Relaxed surfaces of ZnCd4Te5 (I-4)

Miller indices refer to the conventional cell with roughly a = 10.2 Å, c = 6.5 Å. A slab's termination, or an adsorbate's site, needn't be the most stable one. Unless it was free, the lattice is the bulk crystal's, which may come from another functional.

A (210) slab (20 Cd, 25 Te and 5 Zn atoms), relaxed in r2SCAN:
50
Lattice="6.4729 0 0 0 22.8458 0 0 0 23.7267" pbc="T T F"
Te 4.892 0.007 7.036
Te 4.934 18.245 7.039
Te 4.778 9.264 7.087
Te 4.818 13.547 7.116
Te 5.023 4.607 7.221
Cd 3.611 15.942 7.831
Cd 3.605 20.538 7.844
Cd 3.6 2.314 7.873
Cd 3.591 6.887 7.889
Zn 3.593 11.412 7.898
Cd 6.325 9.144 9.439
Cd 6.294 0.002 9.481
Zn 6.327 4.57 9.499
Te 1.592 11.4 9.535
Cd 6.322 13.651 9.494
Cd 6.291 18.315 9.51
Te 1.397 2.382 9.574
Te 1.398 6.756 9.594
Te 1.466 15.988 9.594
Te 1.547 20.579 9.708
Cd 3.112 2.29 11.831
Te 4.861 4.548 11.757
Cd 3.147 6.825 11.826
Te 4.796 9.138 11.863
Cd 3.147 11.452 11.901
Cd 3.112 15.986 11.896
Te 4.662 18.385 11.877
Zn 3.103 20.561 11.863
Te 4.662 22.738 11.85
Te 4.861 13.728 11.97
Te 1.547 20.543 14.019
Te 1.466 2.289 14.132
Te 1.398 11.521 14.133
Cd 6.322 4.625 14.232
Te 1.592 6.877 14.192
Zn 6.327 13.707 14.228
Te 1.397 15.894 14.153
Cd 6.294 18.275 14.246
Cd 6.291 22.808 14.217
Cd 6.325 9.133 14.287
Zn 3.593 6.865 15.829
Cd 3.591 11.39 15.837
Cd 3.611 2.335 15.895
Cd 3.6 15.963 15.853
Cd 3.605 20.584 15.883
Te 5.023 13.67 16.505
Te 4.818 4.729 16.61
Te 4.778 9.013 16.64
Te 4.934 0.031 16.687
Te 4.892 18.269 16.691

A (132) slab (20 Cd, 25 Te and 5 Zn atoms), relaxed in r2SCAN with the first 10 atoms held:
50
Lattice="7.9163 0 0 -2.6236 18.6643 0 0 0 23.7661" pbc="T T F"
Te 5.332 4.591 11.763
Te 2.635 0.927 11.875
Cd 2.617 3.758 11.858
Cd 5.298 7.425 11.889
Cd 0.038 11.201 11.852
Te 2.667 12.266 11.883
Zn 2.646 14.925 11.875
Te 5.152 15.816 11.851
Cd 5.256 18.652 11.902
Te 0.058 8.363 12.003
Te 2.766 0.807 7.031
Te 0.138 8.48 7.126
Te 2.58 11.987 7.092
Te 5.368 15.765 7.066
Te 5.487 4.52 7.242
Cd 3.011 3.432 7.88
Cd 5.712 7.209 7.877
Zn 0.361 10.937 7.902
Cd 2.976 14.619 7.876
Cd -2.281 18.411 7.855
Cd 3.926 0.031 9.475
Zn 6.563 3.748 9.511
Cd 1.234 7.496 9.531
Cd 3.882 11.243 9.479
Te -1.304 12.088 9.516
Cd -1.361 14.946 9.488
Te 6.574 1.073 9.623
Te 1.168 4.646 9.575
Te 3.924 8.409 9.626
Te 1.334 15.853 9.748
Te 1.352 15.823 14.015
Te 1.294 4.819 14.126
Te 3.809 8.378 14.128
Te -1.346 12.154 14.146
Cd 6.558 3.779 14.24
Zn 1.285 7.493 14.243
Cd -1.371 15 14.229
Te 6.608 0.922 14.253
Cd 3.885 11.23 14.283
Cd 1.284 18.653 14.269
Zn -2.263 18.409 15.841
Cd 2.954 3.444 15.886
Cd 5.625 7.177 15.857
Cd 0.427 10.924 15.891
Cd 3.07 14.7 15.892
Te 0.193 8.23 16.513
Te 2.586 0.794 16.625
Te 5.432 15.96 16.634
Te 5.369 4.545 16.679
Te 2.796 12.076 16.743

A (310) slab (32 Cd, 40 Te and 8 Zn atoms), relaxed in r2SCAN with the first 30 atoms held:
80
Lattice="12.9458 0 0 3.2365 16.1544 0 0 0 27.3036" pbc="T T F"
Cd 6.471 14.219 11.348
Cd 12.944 14.219 11.348
Te 7.995 11.853 11.744
Te 14.468 11.853 11.744
Zn 6.473 9.693 12.036
Zn 12.946 9.693 12.036
Te 1.522 7.532 12.329
Te 7.995 7.532 12.329
Cd 6.471 5.166 12.724
Cd 12.944 5.166 12.724
Te 1.714 2.938 13.106
Te 8.187 2.938 13.106
Cd 6.475 0.688 13.332
Cd 12.948 0.688 13.332
Te 4.855 14.539 13.652
Te 11.328 14.539 13.652
Cd 3.239 12.236 13.972
Cd 9.712 12.236 13.972
Te 4.951 9.985 14.197
Te 11.424 9.985 14.197
Cd 3.234 7.757 14.579
Cd 9.707 7.757 14.579
Te 4.759 5.392 14.975
Te 11.232 5.392 14.975
Zn 3.236 3.231 15.267
Zn 9.709 3.231 15.267
Te 4.759 1.07 15.56
Te 11.232 1.07 15.56
Cd 6.471 14.859 15.955
Cd 12.944 14.859 15.955
Te 14.502 11.613 6.895
Te 8.34 6.641 7.584
Te 1.854 6.804 7.591
Cd 13.646 9.317 7.944
Te 8.196 2.046 8.323
Te 1.711 2.193 8.307
Cd 6.475 8.216 8.593
Cd 6.985 4.458 8.746
Cd 13.469 4.661 8.709
Te 11.454 14.058 8.92
Te 4.966 14.073 8.97
Cd 2.87 12.215 9.183
Zn 6.948 0.075 9.444
Zn 0.552 0.15 9.375
Te 11.456 9.402 9.841
Cd 3.161 7.289 10.023
Te 4.765 9.679 9.979
Cd 10.195 11.904 10.024
Cd 9.715 7.174 10.066
Te 11.294 4.849 10.441
Te 4.825 4.94 10.428
Cd 9.679 2.508 10.684
Cd 3.183 2.598 10.663
Te 4.92 0.349 11.015
Te 11.441 0.309 10.979
Te 8.177 12.602 16.294
Te 14.658 12.589 16.319
Cd 6.419 10.389 16.628
Cd 12.914 10.359 16.638
Te 14.534 7.999 16.876
Te 8.049 8.061 16.852
Cd 6.48 5.729 17.243
Cd 6.955 0.991 17.286
Te 1.517 3.263 17.315
Cd 12.865 5.663 17.286
Te 8.218 3.499 17.461
Zn 3.758 12.839 17.91
Zn 10.212 12.797 17.884
Cd 12.58 0.765 18.122
Te 4.958 15.047 18.325
Te 11.459 14.992 18.387
Cd 10.223 8.302 18.583
Cd 3.746 8.441 18.57
Cd 3.234 4.692 18.723
Te 4.977 10.839 19.006
Te 11.403 10.778 18.973
Cd 10.402 3.637 19.365
Te 11.548 6.158 19.709
Te 5.109 6.256 19.726
Te 11.312 1.368 20.432

A (121) slab (12 Cd, 15 Te and 3 Zn atoms), relaxed in r2SCAN with the first 10 atoms held:
30
Lattice="7.9163 0 0 -3.9468 11.4328 0 0 0 24.8626" pbc="T T F"
Te 1.381 5.029 10.923
Cd -1.295 4.087 10.999
Te 6.656 1.285 11.442
Cd 3.94 0.488 11.701
Te 0.011 9.15 12.285
Cd -2.66 8.235 12.499
Te 5.152 5.447 13.017
Zn 2.646 4.578 13.218
Te 2.667 1.974 13.757
Cd 0.038 0.925 13.94
Te 6.797 0.601 7.036
Te 0.143 8.056 7.597
Cd 0.602 10.791 7.809
Te 5.524 4.494 8.414
Cd -2.275 7.25 8.661
Zn 7.829 0.114 9.271
Te 2.533 0.816 9.272
Cd 3.135 3.528 9.308
Cd 1.361 7.782 10.082
Te 3.958 8.922 10.107
Cd 1.276 8.746 14.739
Te 4.048 9.563 14.718
Te 1.183 5.859 15.042
Cd -1.546 4.746 15.491
Cd 4.37 0.97 15.709
Te 6.798 2.131 16.282
Zn -2.088 8.799 16.428
Cd 3.26 6.181 16.642
Te 0.108 9.963 17.011
Te 5.643 6.516 17.71
